Relaxed structures: In0.75Al0.25As0.875Sb0.125/In0.25Al0.75Sb on In0.25Al0.75Sb(110)

Each layer is strained to the substrate's lattice, and an alloy is one quasirandom cell.

Bulk In0.75Al0.25As0.875Sb0.125, strained in its (110) plane (4 Al, 14 As, 12 In and 2 Sb atoms), relaxed in r2SCAN+rVV10:
32
Lattice="8.8459 0 0 0 12.51 0 0 0 8.347" pbc="T T T"
As 2.185 4.746 1.07
As 6.66 4.7 1.069
In 4.442 6.255 1.065
In 8.825 6.264 1.084
As 6.655 10.799 1.147
As 2.197 10.894 1.055
In 4.432 12.341 1.138
In -0.001 12.429 1.06
As 4.402 1.572 3.128
In 6.646 3.033 3.123
As 0.013 1.494 3.223
In 2.19 3.129 3.176
As 4.508 7.9 3.219
As 8.756 7.877 3.211
In 2.178 9.332 3.168
Al 6.67 9.337 3.182
As 6.756 10.942 5.11
In 4.441 12.372 5.129
Sb 6.644 4.92 5.2
As 2.192 4.952 5.172
Al 0.08 6.377 5.184
Al 4.335 6.373 5.197
As 2.093 11.032 5.202
Al 8.839 12.469 5.193
As 0.017 1.47 7.206
In 2.106 3.221 7.242
As 0.018 7.778 7.231
As 4.4 7.811 7.22
Sb 4.414 1.575 7.313
In 6.754 3.112 7.322
In 6.653 9.322 7.252
In 2.189 9.352 7.264

A superlattice of the two layers (32 Al, 28 As, 32 In and 36 Sb atoms), relaxed in r2SCAN:
128
Lattice="8.8459 0 0 0 12.51 0 0 0 34.3682" pbc="T T T"
As 2.212 4.64 1.008
As 6.635 4.602 0.968
As 2.213 10.864 0.978
In 4.437 12.366 0.992
In 4.446 6.174 1.108
In 8.826 6.156 1.061
As 6.634 10.768 1.111
In 8.833 12.359 1.096
As 4.401 1.495 3.066
In 6.647 2.951 3.05
In 2.193 3.054 3.14
In 2.187 9.273 3.095
Al 6.666 9.267 3.14
As 0.017 1.425 3.241
As 4.508 7.834 3.23
As 8.762 7.798 3.177
Sb 6.646 4.849 5.128
As 2.193 4.883 5.135
As 6.759 10.865 5.072
In 4.44 12.294 5.076
Al 0.083 6.315 5.162
Al 4.334 6.304 5.191
As 2.091 10.951 5.152
Al 8.84 12.394 5.186
As 0.016 1.399 7.187
In 2.108 3.148 7.203
As 0.016 7.702 7.217
As 4.402 7.735 7.21
In 6.652 9.248 7.217
In 2.19 9.278 7.224
Sb 4.417 1.494 7.277
In 6.754 3.045 7.262
As 6.657 4.621 9.372
As 2.187 4.672 9.379
In 4.444 6.182 9.401
In 8.823 6.19 9.424
As 2.198 10.824 9.362
In 8.842 12.354 9.378
As 6.654 10.726 9.459
In 4.433 12.277 9.478
In 6.645 2.958 11.431
As 0.013 1.418 11.532
As 4.403 1.486 11.497
In 2.193 3.049 11.476
In 2.18 9.267 11.478
Al 6.668 9.27 11.494
As 4.509 7.834 11.552
As 8.756 7.807 11.558
As 6.752 10.873 13.415
Sb 6.636 4.849 13.504
As 2.197 4.887 13.457
Al 0.079 6.299 13.533
Al 4.332 6.293 13.515
As 2.09 10.955 13.521
In 4.435 12.305 13.531
Al 8.838 12.394 13.497
As 0.021 1.472 15.443
In 2.116 3.171 15.521
In 6.64 9.225 15.524
In 6.74 3.051 15.634
As 0.016 7.698 15.604
As 4.399 7.711 15.556
In 2.197 9.261 15.57
Sb 4.406 1.504 15.748
In 8.838 0.048 17.678
Al 4.433 6.363 17.652
Al 8.832 6.396 17.721
Sb 2.189 4.879 17.772
Sb 6.653 4.85 17.79
Sb 6.575 10.879 17.834
Sb 2.276 10.95 17.802
Al 4.435 12.468 17.89
Sb 8.838 1.554 20.049
In 2.227 3.222 20.049
Sb 4.509 7.78 19.972
Sb 8.757 7.809 20.019
Sb 4.428 1.485 20.072
In 6.616 3.238 20.083
In 2.217 9.401 20.117
Al 6.626 9.416 20.076
Al 4.435 6.347 22.239
Al 4.439 0.053 22.313
Al 8.828 0.053 22.251
Sb 2.222 4.851 22.335
Al 8.833 6.339 22.265
Sb 6.631 10.997 22.271
Sb 6.623 4.838 22.375
Sb 2.211 11.078 22.368
Sb 8.839 1.725 24.349
Sb 0.001 7.927 24.433
Sb 4.422 7.909 24.413
Sb 4.433 1.66 24.463
Al 2.226 3.222 24.454
Al 6.623 3.212 24.466
Al 2.221 9.433 24.456
Al 6.625 9.433 24.452
Al 4.442 0.041 26.606
In 8.829 0.048 26.611
Sb 2.211 4.835 26.594
Sb 6.637 4.818 26.585
Al 4.435 6.345 26.6
Al 8.835 6.349 26.603
Sb 2.297 10.989 26.592
Sb 6.552 10.914 26.675
Sb 4.425 1.491 28.835
Sb 8.764 7.821 28.845
In 2.233 3.232 28.915
In 6.616 3.23 28.906
Sb 4.506 7.786 28.87
In 2.226 9.427 28.92
Al 6.62 9.424 28.918
Sb 0.001 1.563 28.961
Al 4.44 0.052 31.066
Al 8.829 0.053 31.137
Al 4.436 6.353 31.122
Al 8.835 6.358 31.085
Sb 6.633 10.994 31.134
Sb 6.634 4.839 31.205
Sb 2.215 4.855 31.215
Sb 2.213 11.076 31.201
Sb 4.435 1.68 33.183
Sb -0.001 7.949 33.229
Sb 8.836 1.669 33.274
Al 6.636 3.219 33.317
Sb 4.425 7.952 33.258
Al 2.21 9.472 33.334
Al 2.211 3.222 33.351
Al 6.637 9.472 33.367
